Relaxed structures from a DFT study of MoO2Cl2 adsorbed on hydroxylated monoclinic HfO2(-111), with 2.3 terminal OH, 2.3 bridging OH and 2.3 H2O per nm²

They can include metastable forms and reference structures, such as a clean host or a free molecule. Learned potentials proposed many of the starting structures, and made any amorphous part.

A slab (Cl2H24Hf36MoO86), relaxed in r2SCAN+rVV10 with the first 54 atoms held:
149
Lattice="11.8704 0 0 -4.9449 11.0328 0 0 0 32" pbc="T T F"
H 5.781 0.335 5.001
H 0.175 4.016 5.002
H 6.436 7.677 5
H 2.74 1.61 5.149
H 3.403 8.965 5.148
O 3.085 2.509 5.249
H 2.27 3.106 5.204
H 9.008 5.277 5.155
O -2.521 6.178 5.25
H 8.532 6.772 5.204
O 3.746 9.864 5.249
H 2.93 10.46 5.204
O 6.57 0.337 5.549
O 7.226 7.679 5.548
O 0.965 4.016 5.55
H 7.351 2.435 5.778
H 1.745 6.111 5.779
H -3.86 9.795 5.774
O 7.866 3.129 6.224
O 2.26 6.805 6.224
O -3.345 10.486 6.223
O 10.631 0.476 6.784
O 5.026 4.154 6.785
O -0.58 7.831 6.784
O 4.208 0.469 6.934
O -1.397 4.146 6.936
O 4.867 7.824 6.936
Hf 9.511 2.274 7.338
Hf 3.906 5.952 7.338
Hf -1.699 9.63 7.337
Hf 3.778 2.548 7.42
Hf -1.828 6.225 7.42
Hf 4.438 9.903 7.42
O 8.237 0.675 7.487
O 2.632 4.353 7.487
O -2.974 8.031 7.483
Hf 6.253 0.118 7.598
O 1.75 1.951 7.561
Hf 0.649 3.796 7.598
O 8.016 5.628 7.565
Hf 6.913 7.473 7.598
O 2.41 9.307 7.561
Hf 0.501 0.396 7.899
Hf 6.766 4.074 7.9
Hf 1.161 7.751 7.899
O 5.815 2.093 8.199
O 0.21 5.771 8.199
O 6.476 9.449 8.198
O -0.583 2.231 8.48
O 5.682 5.909 8.48
O 0.077 9.586 8.479
O 8.479 3.11 8.806
O 2.873 6.789 8.806
O -2.731 10.466 8.805
O -1.852 6.543 9.45
O 3.749 2.872 9.454
O 4.395 10.201 9.464
O 6.622 0.164 9.835
O 1.022 3.849 9.845
O 7.277 7.534 9.843
O 0.203 0.292 10.022
O 6.461 3.965 10.028
O 0.864 7.652 10.018
Hf 5.468 1.992 10.354
Hf -0.136 5.676 10.358
Hf 6.112 9.356 10.359
O 4.194 0.41 10.536
Hf -0.27 2.303 10.623
O -1.399 4.092 10.565
Hf 6.008 5.974 10.647
O 4.866 7.766 10.596
Hf 0.385 9.654 10.601
O 9.652 1.678 10.817
Hf 8.511 3.486 10.802
Hf 2.917 7.175 10.819
O -1.566 9.046 10.844
Hf -2.698 10.862 10.799
O 4.058 5.361 10.877
Hf 2.791 3.772 11.04
Hf -2.814 7.448 11.023
Hf 8.393 0.105 11.051
O 8.054 5.489 11.348
O 1.757 1.815 11.383
O 2.404 9.169 11.389
O 7.242 1.925 11.572
O 1.651 5.642 11.57
O -3.987 9.308 11.591
O 4.456 2.803 11.943
O -1.111 6.569 11.928
O 5.17 10.267 11.957
O -0.24 2.686 12.635
O 0.414 10.111 12.616
O 6.074 6.37 12.654
O 8.893 3.558 12.91
O -2.388 10.931 12.922
O 3.285 7.339 13.02
O 8.041 0.006 13.202
O 2.42 3.688 13.181
O -3.175 7.361 13.165
Hf 1.487 1.738 13.518
O 6.452 3.805 13.512
Hf 7.784 5.343 13.485
Hf 2.072 9.103 13.497
O 0.861 7.521 13.683
Hf -3.635 9.335 13.714
Hf 7.618 2.024 13.792
Hf 2.007 5.679 13.78
O 0.238 0.155 13.878
O 0.037 5.114 13.95
Hf 4.501 3.245 13.96
Hf -1.139 6.926 13.96
O 6.239 8.782 13.989
Hf 5.16 10.665 13.993
Hf -1.262 3.534 14.131
Hf -0.631 10.894 14.117
O 5.695 1.42 14.154
Hf 5.045 7.131 14.197
O 9.688 1.604 14.422
O 4.042 5.269 14.375
O -1.665 9.025 14.46
O 3.227 1.637 14.624
O -2.341 5.337 14.604
O 3.732 9.121 14.836
O 6.734 6.127 15.117
O 0.408 2.667 15.194
O 0.892 9.86 15.177
O 7.72 2.991 15.629
H 0.931 3.323 15.678
O 1.752 5.651 15.827
H 1.423 10.369 15.827
H 7.124 6.475 15.922
O -3.939 9.228 15.927
H 6.263 3.272 16.024
O 5.262 3.498 16.057
O -0.388 7.092 16.078
H 5.24 4.453 16.206
H 0.439 6.51 16.153
H -0.045 7.997 16.161
H 7.046 9.647 16.186
O 5.599 10.295 16.153
H 8.181 2.479 16.304
H 2.509 5.768 16.408
O 4.852 7.442 16.362
H -3.251 9.43 16.567
H 10.519 0.075 16.671
Mo 3.96 8.898 16.819
Cl 7.851 0.177 16.97
O 2.443 8.298 17.229
Cl 4.882 9.252 18.891

A slab (Cl2H24Hf36MoO86), relaxed in r2SCAN+rVV10 with the first 54 atoms held:
149
Lattice="11.8704 0 0 -4.9449 11.0328 0 0 0 32" pbc="T T F"
H 5.781 0.335 5.001
H 0.175 4.016 5.002
H 6.436 7.677 5
H 2.74 1.61 5.149
H 3.403 8.965 5.148
O 3.085 2.509 5.249
H 2.27 3.106 5.204
H 9.008 5.277 5.155
O -2.521 6.178 5.25
H 8.532 6.772 5.204
O 3.746 9.864 5.249
H 2.93 10.46 5.204
O 6.57 0.337 5.549
O 7.226 7.679 5.548
O 0.965 4.016 5.55
H 7.351 2.435 5.778
H 1.745 6.111 5.779
H -3.86 9.795 5.774
O 7.866 3.129 6.224
O 2.26 6.805 6.224
O -3.345 10.486 6.223
O 10.631 0.476 6.784
O 5.026 4.154 6.785
O -0.58 7.831 6.784
O 4.208 0.469 6.934
O -1.397 4.146 6.936
O 4.867 7.824 6.936
Hf 9.511 2.274 7.338
Hf 3.906 5.952 7.338
Hf -1.699 9.63 7.337
Hf 3.778 2.548 7.42
Hf -1.828 6.225 7.42
Hf 4.438 9.903 7.42
O 8.237 0.675 7.487
O 2.632 4.353 7.487
O -2.974 8.031 7.483
Hf 6.253 0.118 7.598
O 1.75 1.951 7.561
Hf 0.649 3.796 7.598
O 8.016 5.628 7.565
Hf 6.913 7.473 7.598
O 2.41 9.307 7.561
Hf 0.501 0.396 7.899
Hf 6.766 4.074 7.9
Hf 1.161 7.751 7.899
O 5.815 2.093 8.199
O 0.21 5.771 8.199
O 6.476 9.449 8.198
O -0.583 2.231 8.48
O 5.682 5.909 8.48
O 0.077 9.586 8.479
O 8.479 3.11 8.806
O 2.873 6.789 8.806
O -2.731 10.466 8.805
O 4.409 10.212 9.45
O 3.736 2.844 9.463
O -1.859 6.544 9.455
O 6.617 0.18 9.842
O 1.016 3.837 9.836
O 7.285 7.523 9.845
O 0.206 0.296 10.019
O 6.468 3.969 10.021
O 0.856 7.645 10.028
Hf 5.455 1.996 10.351
Hf -0.14 5.672 10.356
Hf 6.131 9.351 10.356
O -1.406 4.086 10.549
O 4.204 0.413 10.59
Hf -0.271 2.294 10.611
Hf 5.994 5.976 10.624
O 4.867 7.77 10.582
Hf 0.398 9.654 10.654
O 9.642 1.693 10.836
Hf 8.516 3.509 10.799
O 4.041 5.354 10.811
Hf 2.903 7.165 10.802
Hf -2.69 10.85 10.821
O -1.55 9.035 10.872
Hf 8.396 0.095 11.019
Hf 2.781 3.78 11.045
Hf -2.814 7.446 11.04
O 1.753 1.808 11.397
O 8.022 5.49 11.389
O 2.444 9.168 11.354
O 7.225 1.955 11.592
O 1.633 5.605 11.567
O -3.96 9.313 11.572
O -1.144 6.489 11.946
O 5.167 10.275 11.917
O 4.515 2.91 11.953
O -0.241 2.727 12.626
O 6.011 6.323 12.637
O 0.451 10.064 12.659
O 8.829 3.571 12.924
O 3.272 7.228 12.912
O -2.332 10.982 13.001
O 8.04 0.004 13.161
O 2.429 3.686 13.19
O -3.177 7.362 13.18
Hf 1.452 1.731 13.524
Hf 7.746 5.408 13.53
O 0.838 7.488 13.529
Hf 2.16 9.028 13.486
Hf 7.592 1.98 13.709
O 0.22 0.149 13.775
Hf 2.01 5.698 13.784
Hf -3.613 9.34 13.781
O 6.515 3.822 13.922
O 6.271 8.776 13.867
Hf 5.123 10.587 13.948
O 5.614 1.427 14.005
Hf 4.486 3.278 13.967
Hf -1.113 6.926 13.97
Hf -1.276 3.53 14.115
O 0.083 5.102 14.141
Hf 4.995 7.197 14.123
Hf -0.585 10.843 14.215
O 4.071 5.259 14.431
O -1.586 8.971 14.434
O 9.56 1.659 14.47
O -2.375 5.31 14.625
O 3.91 9.006 14.6
O 3.139 1.734 14.786
O 1.106 9.805 15.121
O 0.265 2.526 15.18
O 6.677 6.378 15.189
H 7.188 7.095 15.611
O 2.091 6.607 15.651
H 0.795 3.011 15.841
O -3.974 9.038 15.81
O 7.335 1.829 15.949
H 1.504 10.162 15.918
H 0.648 6.915 16.036
O -0.349 7.169 16.064
O 5.816 10.628 16.099
H 11.162 0.471 16.221
H 6.497 2.275 16.236
O 4.955 2.993 16.187
H -0.342 8.129 16.189
H 6.599 9.991 16.154
H 2.571 6.103 16.317
O 4.353 0.211 16.416
H -3.226 9.126 16.409
H 8.059 2.026 16.55
H 4.962 3.843 16.647
Mo 3.579 1.669 17.017
Cl 2.287 3.794 17.087
Cl 1.576 0.676 17.584
O 4.274 1.883 18.523

A slab (Cl2H24Hf36MoO86), relaxed in r2SCAN+rVV10 with the first 54 atoms held:
149
Lattice="11.8704 0 0 -4.9449 11.0328 0 0 0 32" pbc="T T F"
H 5.781 0.335 5.001
H 0.175 4.016 5.002
H 6.436 7.677 5
H 2.74 1.61 5.149
H 3.403 8.965 5.148
O 3.085 2.509 5.249
H 2.27 3.106 5.204
H 9.008 5.277 5.155
O -2.521 6.178 5.25
H 8.532 6.772 5.204
O 3.746 9.864 5.249
H 2.93 10.46 5.204
O 6.57 0.337 5.549
O 7.226 7.679 5.548
O 0.965 4.016 5.55
H 7.351 2.435 5.778
H 1.745 6.111 5.779
H -3.86 9.795 5.774
O 7.866 3.129 6.224
O 2.26 6.805 6.224
O -3.345 10.486 6.223
O 10.631 0.476 6.784
O 5.026 4.154 6.785
O -0.58 7.831 6.784
O 4.208 0.469 6.934
O -1.397 4.146 6.936
O 4.867 7.824 6.936
Hf 9.511 2.274 7.338
Hf 3.906 5.952 7.338
Hf -1.699 9.63 7.337
Hf 3.778 2.548 7.42
Hf -1.828 6.225 7.42
Hf 4.438 9.903 7.42
O 8.237 0.675 7.487
O 2.632 4.353 7.487
O -2.974 8.031 7.483
Hf 6.253 0.118 7.598
O 1.75 1.951 7.561
Hf 0.649 3.796 7.598
O 8.016 5.628 7.565
Hf 6.913 7.473 7.598
O 2.41 9.307 7.561
Hf 0.501 0.396 7.899
Hf 6.766 4.074 7.9
Hf 1.161 7.751 7.899
O 5.815 2.093 8.199
O 0.21 5.771 8.199
O 6.476 9.449 8.198
O -0.583 2.231 8.48
O 5.682 5.909 8.48
O 0.077 9.586 8.479
O 8.479 3.11 8.806
O 2.873 6.789 8.806
O -2.731 10.466 8.805
O 3.756 2.866 9.45
O -1.871 6.528 9.462
O 4.408 10.228 9.455
O 6.628 0.174 9.846
O 1.014 3.856 9.843
O 7.282 7.517 9.834
O 0.196 0.286 10.03
O 6.471 3.974 10.02
O 0.863 7.648 10.021
Hf 5.471 1.998 10.36
Hf -0.153 5.677 10.357
Hf 6.127 9.348 10.354
O 4.854 7.766 10.542
O 4.204 0.413 10.56
O -1.4 4.09 10.589
Hf 5.993 5.975 10.602
Hf 0.391 9.66 10.62
Hf -0.26 2.3 10.652
Hf 8.523 3.498 10.82
O 4.04 5.367 10.842
Hf 2.906 7.183 10.797
O -1.557 9.032 10.821
Hf -2.7 10.836 10.801
O 9.662 1.686 10.876
Hf 8.396 0.099 11.043
Hf 2.794 3.771 11.021
Hf -2.818 7.456 11.052
O 1.787 1.81 11.341
O 8.016 5.492 11.392
O 2.419 9.172 11.38
O 7.258 1.968 11.575
O 1.616 5.629 11.589
O -3.968 9.274 11.572
O 4.494 2.878 11.934
O 5.121 10.17 11.943
O -1.1 6.583 11.95
O 6.024 6.423 12.611
O 0.427 10.061 12.631
O -0.202 2.699 12.662
O 3.21 7.25 12.915
O -2.32 10.91 12.913
O 8.903 3.672 13.03
O 8.022 0.013 13.187
O 2.436 3.687 13.158
O -3.166 7.351 13.222
Hf 1.524 1.672 13.466
Hf 7.688 5.419 13.5
Hf 2.149 9.094 13.509
O 0.201 0.124 13.552
O 6.46 3.855 13.665
Hf 1.965 5.655 13.714
Hf 7.623 2.013 13.791
O 0.892 7.513 13.844
Hf -3.592 9.377 13.802
O 5.659 1.442 13.996
Hf 4.47 3.251 13.969
O -0.032 5.107 13.999
Hf -1.098 6.986 13.985
Hf 5.161 10.601 13.962
Hf 4.964 7.22 14.095
O 6.344 8.767 14.125
Hf -0.595 10.891 14.129
Hf -1.217 3.453 14.236
O 9.659 1.585 14.359
O -1.524 8.969 14.419
O 3.934 5.349 14.46
O 3.263 1.65 14.6
O 3.88 8.99 14.618
O 9.355 5.398 14.89
O 0.516 2.48 15.085
O 6.488 6.221 15.172
O 1.058 9.993 15.197
O -3.566 10.193 15.708
H 1.586 10.613 15.717
O 7.415 2.135 15.83
H 6.99 6.808 15.765
O 1.648 5.599 15.924
H 0.856 2.697 15.955
H 6.086 2.894 16.139
O 5.219 3.432 16.076
O -0.686 6.727 16.134
H 6.875 10.545 16.062
O 5.872 10.785 16.076
H 5.512 4.351 16.189
H 0.751 5.983 16.185
H 10.77 0.685 16.325
H 8.163 2.328 16.405
H -3.145 9.617 16.357
H 2.316 5.772 16.593
O 8.517 7.418 16.563
H -0.545 7.573 16.576
Mo 9.204 5.87 16.849
Cl -1.377 3.554 16.862
O 7.875 4.921 17.271
Cl -1.699 6.194 18.916

A slab (Cl2H24Hf36MoO86), relaxed in r2SCAN+rVV10 with the first 54 atoms held:
149
Lattice="11.8704 0 0 -4.9449 11.0328 0 0 0 32" pbc="T T F"
H 5.781 0.335 5.001
H 0.175 4.016 5.002
H 6.436 7.677 5
H 2.74 1.61 5.149
H 3.403 8.965 5.148
O 3.085 2.509 5.249
H 2.27 3.106 5.204
H 9.008 5.277 5.155
O -2.521 6.178 5.25
H 8.532 6.772 5.204
O 3.746 9.864 5.249
H 2.93 10.46 5.204
O 6.57 0.337 5.549
O 7.226 7.679 5.548
O 0.965 4.016 5.55
H 7.351 2.435 5.778
H 1.745 6.111 5.779
H -3.86 9.795 5.774
O 7.866 3.129 6.224
O 2.26 6.805 6.224
O -3.345 10.486 6.223
O 10.631 0.476 6.784
O 5.026 4.154 6.785
O -0.58 7.831 6.784
O 4.208 0.469 6.934
O -1.397 4.146 6.936
O 4.867 7.824 6.936
Hf 9.511 2.274 7.338
Hf 3.906 5.952 7.338
Hf -1.699 9.63 7.337
Hf 3.778 2.548 7.42
Hf -1.828 6.225 7.42
Hf 4.438 9.903 7.42
O 8.237 0.675 7.487
O 2.632 4.353 7.487
O -2.974 8.031 7.483
Hf 6.253 0.118 7.598
O 1.75 1.951 7.561
Hf 0.649 3.796 7.598
O 8.016 5.628 7.565
Hf 6.913 7.473 7.598
O 2.41 9.307 7.561
Hf 0.501 0.396 7.899
Hf 6.766 4.074 7.9
Hf 1.161 7.751 7.899
O 5.815 2.093 8.199
O 0.21 5.771 8.199
O 6.476 9.449 8.198
O -0.583 2.231 8.48
O 5.682 5.909 8.48
O 0.077 9.586 8.479
O 8.479 3.11 8.806
O 2.873 6.789 8.806
O -2.731 10.466 8.805
O -1.859 6.549 9.445
O 3.758 2.867 9.464
O 4.404 10.221 9.456
O 6.63 0.195 9.849
O 1.017 3.836 9.841
O 7.279 7.522 9.827
O 0.2 0.3 10.026
O 6.473 3.96 10.03
O 0.856 7.655 10.021
Hf 5.462 1.997 10.361
Hf -0.141 5.676 10.35
Hf 6.125 9.351 10.354
O 4.196 0.415 10.533
Hf -0.269 2.302 10.645
O -1.406 4.089 10.561
Hf 5.996 5.977 10.607
O 4.857 7.768 10.559
Hf 0.393 9.671 10.631
O 9.639 1.689 10.845
Hf 8.524 3.496 10.808
O 4.053 5.351 10.842
Hf 2.899 7.17 10.802
Hf -2.697 10.85 10.812
O -1.54 9.043 10.866
Hf 8.401 0.091 11.041
Hf 2.785 3.778 11.037
Hf -2.817 7.468 11.017
O 1.777 1.815 11.372
O 8.039 5.494 11.359
O 2.419 9.174 11.361
O 1.63 5.616 11.543
O -3.975 9.302 11.548
O 7.234 1.95 11.65
O -1.136 6.535 11.923
O 5.152 10.238 11.943
O 4.515 2.835 11.979
O 6.048 6.401 12.603
O 0.473 10.212 12.639
O -0.239 2.695 12.656
O 3.26 7.241 12.915
O -2.344 10.908 12.942
O 8.876 3.603 12.96
O 8.039 0.007 13.191
O 2.433 3.72 13.169
O -3.173 7.391 13.156
Hf 1.498 1.711 13.484
Hf 7.768 5.428 13.465
Hf 2.161 9.06 13.487
O 0.859 7.504 13.577
O 0.224 0.149 13.744
O 6.476 3.845 13.727
Hf 7.656 1.998 13.754
Hf 1.991 5.689 13.769
Hf -3.606 9.361 13.781
Hf -1.124 6.949 13.938
Hf 4.473 3.325 13.977
O 0.027 5.119 14.039
O 6.296 8.78 13.966
Hf 5.136 10.59 13.983
Hf 5.008 7.203 14.094
Hf -1.258 3.546 14.208
Hf -0.59 10.845 14.195
O 9.59 1.617 14.443
O 4.053 5.313 14.399
O -1.558 9.001 14.422
O 5.822 1.413 14.512
O 3.294 1.669 14.498
O -2.4 5.398 14.615
O 3.888 8.975 14.611
O 0.457 2.549 15.143
O 1.013 9.695 15.136
O 6.67 6.288 15.172
H 7.191 6.946 15.657
H 7.189 3.887 15.788
O 1.844 5.928 15.811
O -3.846 9.285 15.843
H 1.539 10.131 15.831
H 0.892 3.012 15.866
O 7.533 2.996 15.977
H 0.503 6.632 16.139
O -0.384 7.129 16.07
H -0.132 8.067 16.113
O 5.844 10.627 16.119
O 4.885 3.261 16.159
H 6.722 10.119 16.168
H 10.986 0.512 16.346
H 2.619 5.859 16.372
H -3.058 9.319 16.392
H 9.242 3.184 16.524
O 10.14 3.585 16.464
H -1.881 4.525 16.647
Mo 5.941 2.024 16.807
Cl 7.698 0.355 16.904
Cl 4.294 0.3 17.012
O 6.039 2.429 18.424

A slab (Cl2H24Hf36MoO86), relaxed in r2SCAN+rVV10 with the first 54 atoms held:
149
Lattice="11.8704 0 0 -4.9449 11.0328 0 0 0 32" pbc="T T F"
H 5.781 0.335 5.001
H 0.175 4.016 5.002
H 6.436 7.677 5
H 2.74 1.61 5.149
H 3.403 8.965 5.148
O 3.085 2.509 5.249
H 2.27 3.106 5.204
H 9.008 5.277 5.155
O -2.521 6.178 5.25
H 8.532 6.772 5.204
O 3.746 9.864 5.249
H 2.93 10.46 5.204
O 6.57 0.337 5.549
O 7.226 7.679 5.548
O 0.965 4.016 5.55
H 7.351 2.435 5.778
H 1.745 6.111 5.779
H -3.86 9.795 5.774
O 7.866 3.129 6.224
O 2.26 6.805 6.224
O -3.345 10.486 6.223
O 10.631 0.476 6.784
O 5.026 4.154 6.785
O -0.58 7.831 6.784
O 4.208 0.469 6.934
O -1.397 4.146 6.936
O 4.867 7.824 6.936
Hf 9.511 2.274 7.338
Hf 3.906 5.952 7.338
Hf -1.699 9.63 7.337
Hf 3.778 2.548 7.42
Hf -1.828 6.225 7.42
Hf 4.438 9.903 7.42
O 8.237 0.675 7.487
O 2.632 4.353 7.487
O -2.974 8.031 7.483
Hf 6.253 0.118 7.598
O 1.75 1.951 7.561
Hf 0.649 3.796 7.598
O 8.016 5.628 7.565
Hf 6.913 7.473 7.598
O 2.41 9.307 7.561
Hf 0.501 0.396 7.899
Hf 6.766 4.074 7.9
Hf 1.161 7.751 7.899
O 5.815 2.093 8.199
O 0.21 5.771 8.199
O 6.476 9.449 8.198
O -0.583 2.231 8.48
O 5.682 5.909 8.48
O 0.077 9.586 8.479
O 8.479 3.11 8.806
O 2.873 6.789 8.806
O -2.731 10.466 8.805
O 4.402 10.2 9.447
O 3.741 2.852 9.462
O -1.863 6.536 9.458
O 6.62 0.159 9.836
O 1.022 3.857 9.842
O 7.273 7.512 9.846
O 0.204 0.299 10.019
O 6.465 3.978 10.023
O 0.866 7.637 10.026
Hf -0.149 5.673 10.35
Hf 5.465 1.992 10.358
Hf 6.127 9.35 10.354
O 4.204 0.413 10.583
Hf -0.266 2.303 10.614
O -1.408 4.092 10.551
O 4.865 7.764 10.611
Hf 0.395 9.642 10.614
Hf 5.993 5.976 10.663
O 9.658 1.691 10.843
Hf 8.506 3.506 10.805
O 4.031 5.359 10.824
Hf 2.918 7.163 10.818
O -1.558 9.029 10.826
Hf -2.701 10.843 10.802
Hf 8.399 0.104 11.016
Hf 2.795 3.77 11.042
Hf -2.828 7.453 11.042
O 1.772 1.815 11.384
O 8.017 5.497 11.398
O 2.442 9.144 11.391
O 7.235 1.957 11.556
O 1.621 5.622 11.612
O -3.974 9.294 11.554
O 4.522 2.922 11.949
O -1.117 6.531 11.95
O 5.159 10.248 11.914
O -0.201 2.784 12.613
O 0.426 10.024 12.607
O 5.976 6.293 12.7
O 8.833 3.567 12.925
O -2.359 10.908 12.916
O 3.28 7.191 13.014
O 8.042 0.028 13.126
O 2.466 3.702 13.195
O -3.184 7.374 13.183
Hf 1.483 1.711 13.501
Hf 7.728 5.386 13.541
Hf 2.141 9.071 13.507
O 0.201 0.184 13.626
Hf 1.974 5.671 13.744
O 0.865 7.508 13.719
O 5.615 1.375 13.84
Hf 7.604 1.963 13.761
Hf -3.594 9.372 13.782
Hf 5.131 10.65 13.936
Hf 4.502 3.155 13.995
O 6.517 3.78 13.951
Hf -1.146 6.923 13.96
O 6.306 8.827 14.001
Hf -1.271 3.528 14.098
O 0.072 5.117 14.116
Hf -0.614 10.84 14.085
Hf 5.042 7.301 14.251
O 9.639 1.679 14.435
O -1.555 8.951 14.405
O 3.219 1.606 14.607
O -2.361 5.303 14.613
O 3.887 9.103 14.559
O 3.957 5.176 14.733
O 6.754 6.35 15.141
O 0.355 2.552 15.191
O 1.031 9.975 15.175
H 1.573 10.682 15.592
O 7.307 1.36 15.757
H 0.913 3.027 15.823
O -3.676 9.908 15.766
O 1.856 6.136 15.888
H 6.666 5.993 16.041
H 11.012 0.758 16.121
H 5.994 2.102 16.112
O 5.181 2.711 16.145
H 6.77 10.399 16.116
O 5.855 10.846 16.06
O -0.563 7.184 16.16
H -0.288 8.113 16.184
H 8.066 1.365 16.346
H 0.267 6.683 16.308
O 4.371 7.132 16.272
H -3.116 9.471 16.411
H 5.495 3.486 16.675
Mo 3.373 5.754 16.725
H 3.573 3.163 16.881
O 2.944 3.907 16.903
Cl 5.606 5.062 17.795
Cl 2.661 6.433 18.777
